Relaxed structures from a DFT study of the ligand transfer O* + SOCl2 → O-SOCl* + Cl*, which hands Cl to a top Ti atom (originally bonded to 5 O) on bare anatase TiO2(101)

They can include metastable forms and reference structures, such as a clean host or a free molecule. Learned potentials proposed many of the starting structures, and made any amorphous part.

A slab (Cl2O129STi64), relaxed in r2SCAN+rVV10 with the first 48 atoms held:
196
Lattice="12.7285 0 0 -3.7716 12.1569 0 0 0 30" pbc="T T F"
O 11.499 0.903 6
O 6.255 2.423 6
O 1.01 3.942 6
O 8.494 5.462 6
O 3.249 6.982 6
O -1.995 8.501 6
O 5.488 10.021 6
O 0.244 11.54 6
O 8.688 0.63 6.66
O 3.443 2.15 6.66
O 10.927 3.67 6.66
O 5.682 5.189 6.66
O 0.438 6.709 6.66
O 7.922 8.229 6.66
O 2.677 9.748 6.66
O -2.568 11.268 6.66
Ti 2.732 0.33 6.878
Ti 10.216 1.849 6.878
Ti 4.971 3.369 6.878
Ti -0.273 4.889 6.878
Ti 7.211 6.408 6.878
Ti 1.966 7.928 6.878
Ti 9.45 9.448 6.878
Ti 4.205 10.967 6.878
Ti 12.449 0.203 7.408
O 1.151 1.494 7.402
Ti 7.205 1.722 7.408
O 8.635 3.014 7.402
Ti 1.96 3.242 7.408
O 3.39 4.533 7.402
Ti 9.444 4.762 7.408
O -1.854 6.053 7.402
Ti 4.199 6.281 7.408
O 5.63 7.573 7.402
Ti -1.045 7.801 7.408
O 0.385 9.092 7.402
Ti 6.439 9.32 7.408
O 7.869 10.612 7.402
Ti 1.194 10.84 7.408
O 2.624 12.132 7.402
O 10.98 1.286 8.378
O 5.735 2.806 8.378
O 0.491 4.326 8.378
O 7.974 5.845 8.378
O 2.73 7.365 8.378
O -2.515 8.884 8.378
O 4.969 10.404 8.378
O -0.276 11.924 8.378
O 2.305 2.991 9.448
O -0.699 7.549 9.45
O 6.781 9.069 9.449
O -3.708 12.108 9.447
O 7.545 1.466 9.452
O 9.787 4.513 9.451
O 4.545 6.025 9.456
O 1.541 10.584 9.465
Ti 11.385 0.986 10.32
Ti 6.135 2.5 10.322
Ti 0.898 4.027 10.321
Ti 8.381 5.552 10.322
Ti 3.129 7.073 10.3
Ti -2.107 8.591 10.321
Ti 5.369 10.106 10.32
Ti 0.156 11.603 10.314
O 4.701 1.221 10.383
O -0.55 2.749 10.378
O 6.935 4.265 10.377
O 1.697 5.785 10.382
O 9.177 7.305 10.38
O 3.934 8.818 10.388
O -1.31 10.343 10.38
O 6.169 11.863 10.381
O 2.372 0.596 10.926
O 9.855 2.114 10.927
O 4.615 3.631 10.936
O -0.631 5.154 10.933
O 6.852 6.671 10.932
O 1.611 8.188 10.936
O 9.092 9.712 10.929
O 3.848 11.228 10.94
Ti 8.431 0.822 10.99
Ti 3.179 2.328 10.987
Ti 10.669 3.859 10.987
Ti 5.439 5.365 10.992
Ti 0.177 6.9 10.992
Ti 7.666 8.423 10.986
Ti -2.817 11.466 10.985
Ti 2.432 9.93 11.061
O 12.239 0.363 11.84
O 6.997 1.888 11.849
O 1.749 3.396 11.841
O 9.222 4.914 11.848
O 3.995 6.442 11.845
O -1.253 7.959 11.843
O 6.221 9.473 11.844
O 0.981 10.995 11.856
O 10.996 3.612 12.949
O 7.99 8.163 12.949
O -2.49 11.215 12.949
O 8.764 0.574 12.954
O 3.525 2.099 12.955
O 5.77 5.127 12.987
O 0.519 6.657 12.959
O 2.759 9.685 12.996
Ti 4.292 6.222 13.732
Ti 12.578 0.108 13.805
Ti 7.316 1.615 13.812
Ti 2.09 3.155 13.808
Ti 9.572 4.687 13.808
Ti -0.913 7.721 13.811
Ti 6.551 9.23 13.802
Ti 1.363 10.712 13.812
O 5.899 0.338 13.869
O 0.659 1.859 13.864
O 8.13 3.385 13.901
O 2.891 4.908 13.859
O 10.376 6.421 13.859
O 5.135 7.931 13.904
O -0.102 9.456 13.875
O 7.369 10.979 13.856
O 11.062 1.228 14.414
O 0.569 4.267 14.404
O -2.431 8.831 14.398
O 5.054 10.341 14.446
O -0.201 11.868 14.411
Ti 4.361 1.445 14.48
O 5.821 2.74 14.459
Ti -0.865 2.979 14.464
Ti 6.639 4.474 14.515
O 8.058 5.781 14.464
Ti 1.361 6.023 14.49
O 2.811 7.302 14.452
Ti 8.858 7.555 14.471
Ti -1.623 10.595 14.474
Ti 5.853 12.098 14.473
Ti 3.645 9.038 14.679
O 8.198 0.971 15.343
O 2.965 2.519 15.347
O 10.459 4.033 15.337
O 5.155 5.551 15.349
O 7.447 8.597 15.336
O -3.049 11.622 15.34
O -0.045 7.072 15.351
O 2.183 10.113 15.382
O 4.742 1.148 16.422
O -0.469 2.7 16.412
O 1.723 5.692 16.433
O 9.266 7.301 16.406
O -1.242 10.291 16.42
O 6.248 11.834 16.42
O 3.993 8.787 16.524
O 6.943 4.251 16.553
Ti 5.407 5.44 17.176
O 9.308 2.519 17.344
Ti 8.503 0.684 17.368
O 1.855 0.974 17.37
Ti 3.296 2.262 17.391
Ti 10.818 3.839 17.358
O 4.101 4.007 17.419
O -1.13 5.54 17.379
Ti 0.305 6.835 17.399
O 6.312 7.077 17.355
Ti 7.743 8.364 17.36
O 1.103 8.557 17.402
Ti 2.565 9.806 17.398
O 8.581 10.103 17.379
Ti -2.711 11.38 17.383
O 3.339 11.59 17.398
Ti 5.5 0.581 17.921
Ti 0.276 2.13 17.921
Ti 7.892 3.546 17.948
Ti 2.494 5.148 17.939
Ti 9.999 6.731 17.91
Ti -0.477 9.743 17.927
Ti 7.008 11.271 17.927
O 3.985 6.408 18.036
O 7.029 1.822 18.089
O 9.301 4.905 18.069
O 6.297 9.475 18.116
O 1.035 10.944 18.144
O 12.308 0.32 18.159
O 1.805 3.332 18.169
O -1.188 7.916 18.151
Ti 4.813 8.204 18.345
O 9.476 0.062 18.785
O 4.233 1.545 18.797
O 11.71 3.097 18.775
O 1.232 6.122 18.813
O 8.688 7.634 18.775
O -1.769 10.685 18.795
O 6.36 4.793 18.946
O 3.419 9.217 18.889
O 7.955 3.568 20.087
S 6.897 4.593 20.369
Cl 5.476 7.598 20.43
Cl 5.329 3.532 21.251

A slab (Cl2O129STi64), relaxed in r2SCAN+rVV10 with the first 48 atoms held:
196
Lattice="12.7285 0 0 -3.7716 12.1569 0 0 0 30" pbc="T T F"
O 11.499 0.903 6
O 6.255 2.423 6
O 1.01 3.942 6
O 8.494 5.462 6
O 3.249 6.982 6
O -1.995 8.501 6
O 5.488 10.021 6
O 0.244 11.54 6
O 8.688 0.63 6.66
O 3.443 2.15 6.66
O 10.927 3.67 6.66
O 5.682 5.189 6.66
O 0.438 6.709 6.66
O 7.922 8.229 6.66
O 2.677 9.748 6.66
O -2.568 11.268 6.66
Ti 2.732 0.33 6.878
Ti 10.216 1.849 6.878
Ti 4.971 3.369 6.878
Ti -0.273 4.889 6.878
Ti 7.211 6.408 6.878
Ti 1.966 7.928 6.878
Ti 9.45 9.448 6.878
Ti 4.205 10.967 6.878
Ti 12.449 0.203 7.408
O 1.151 1.494 7.402
Ti 7.205 1.722 7.408
O 8.635 3.014 7.402
Ti 1.96 3.242 7.408
O 3.39 4.533 7.402
Ti 9.444 4.762 7.408
O -1.854 6.053 7.402
Ti 4.199 6.281 7.408
O 5.63 7.573 7.402
Ti -1.045 7.801 7.408
O 0.385 9.092 7.402
Ti 6.439 9.32 7.408
O 7.869 10.612 7.402
Ti 1.194 10.84 7.408
O 2.624 12.132 7.402
O 10.98 1.286 8.378
O 5.735 2.806 8.378
O 0.491 4.326 8.378
O 7.974 5.845 8.378
O 2.73 7.365 8.378
O -2.515 8.884 8.378
O 4.969 10.404 8.378
O -0.276 11.924 8.378
O 2.303 2.991 9.446
O 9.785 4.505 9.45
O 4.54 6.03 9.449
O -0.699 7.551 9.449
O 6.78 9.07 9.447
O -3.709 12.109 9.448
O 7.552 1.465 9.462
O 1.544 10.586 9.467
Ti 11.384 0.986 10.321
Ti 6.148 2.494 10.323
Ti 0.897 4.026 10.32
Ti 8.373 5.541 10.322
Ti 3.134 7.07 10.32
Ti -2.103 8.595 10.32
Ti 5.356 10.118 10.299
Ti 0.16 11.608 10.315
O 4.703 1.222 10.381
O -0.551 2.747 10.379
O 6.939 4.26 10.382
O 1.691 5.787 10.379
O 9.175 7.305 10.372
O 3.934 8.825 10.388
O -1.306 10.343 10.382
O 6.17 11.861 10.384
O 2.373 0.596 10.924
O 9.857 2.111 10.944
O 4.613 3.631 10.925
O -0.634 5.153 10.931
O 6.852 6.671 10.926
O 1.609 8.191 10.943
O 9.093 9.713 10.922
O 3.852 11.229 10.948
Ti 8.433 0.823 11.024
Ti 3.185 2.332 10.984
Ti 10.669 3.862 10.987
Ti 5.42 5.371 10.986
Ti 0.178 6.898 10.988
Ti 7.68 8.41 10.969
Ti -2.813 11.467 10.985
Ti 2.428 9.927 11.065
O 12.237 0.358 11.843
O 1.748 3.396 11.84
O 9.234 4.924 11.845
O 3.989 6.441 11.845
O -1.262 7.955 11.845
O 6.222 9.479 11.838
O 6.995 1.873 11.856
O 0.985 11.002 11.859
O 3.523 2.095 12.948
O 5.761 5.136 12.949
O 8.001 8.174 12.95
O -2.494 11.205 12.948
O 8.771 0.565 12.995
O 11.002 3.613 12.956
O 0.513 6.652 12.953
O 2.76 9.69 13
Ti 6.501 9.27 13.72
Ti 12.57 0.109 13.803
Ti 7.342 1.61 13.827
Ti 2.088 3.147 13.803
Ti 9.555 4.654 13.812
Ti 4.319 6.199 13.8
Ti -0.909 7.729 13.809
Ti 1.368 10.724 13.815
O 5.912 0.333 13.884
O 0.65 1.861 13.863
O 8.138 3.375 13.864
O 2.891 4.902 13.86
O 10.373 6.423 13.881
O 5.129 7.944 13.89
O -0.106 9.46 13.863
O 7.364 10.979 13.881
O 11.065 1.225 14.44
O 5.816 2.744 14.418
O 0.568 4.265 14.414
O 8.055 5.785 14.427
O 2.812 7.299 14.447
Ti 8.877 7.528 14.44
O -2.432 8.823 14.437
O -0.196 11.87 14.41
Ti 4.372 1.455 14.474
Ti -0.868 2.986 14.475
Ti 6.603 4.491 14.473
Ti 1.369 6.019 14.472
O 5.055 10.344 14.473
Ti -1.617 10.601 14.47
Ti 5.859 12.107 14.57
Ti 3.634 9.029 14.681
O 2.962 2.5 15.337
O 10.428 4.008 15.346
O 5.2 5.536 15.337
O -0.033 7.085 15.341
O 7.405 8.595 15.313
O -3.041 11.628 15.334
O 8.206 0.996 15.385
O 2.179 10.117 15.389
O 4.773 1.171 16.422
O -0.478 2.714 16.427
O 7.014 4.214 16.42
O 1.731 5.714 16.417
O -1.23 10.3 16.416
O 9.184 7.277 16.479
O 3.966 8.764 16.521
O 6.261 11.852 16.504
Ti 7.581 8.443 17.14
O -1.202 5.572 17.293
O 8.57 10.089 17.337
Ti 8.552 0.721 17.427
O 1.862 0.975 17.366
Ti 3.303 2.249 17.382
O 9.351 2.508 17.427
Ti 10.756 3.743 17.39
O 4.092 3.999 17.366
Ti 5.511 5.315 17.359
Ti 0.324 6.861 17.375
O 6.344 7.046 17.382
O 1.092 8.563 17.412
Ti 2.572 9.844 17.402
Ti -2.732 11.375 17.362
O 3.357 11.606 17.438
Ti 10.099 6.638 17.844
Ti 5.529 0.61 17.928
Ti 0.3 2.142 17.92
Ti 7.737 3.662 17.938
Ti 2.508 5.153 17.915
Ti -0.479 9.763 17.93
O 6.231 9.468 17.987
O 12.317 0.338 18.126
O 7.054 1.846 18.142
O 4.007 6.369 18.081
O -1.213 7.908 18.137
O 1.032 10.962 18.131
Ti 7.029 11.268 18.079
O 1.819 3.338 18.161
O 9.295 4.913 18.187
Ti 4.768 8.156 18.328
O 4.244 1.559 18.797
O 11.735 3.112 18.791
O 6.455 4.611 18.787
O 1.208 6.106 18.782
O -1.792 10.677 18.783
O 9.477 0.072 18.868
O 3.393 9.191 18.883
O 8.677 7.775 18.962
Cl 5.494 7.668 20.413
Cl 7.97 10.409 20.395
S 8.683 8.164 20.471
O 10.05 8.21 20.916
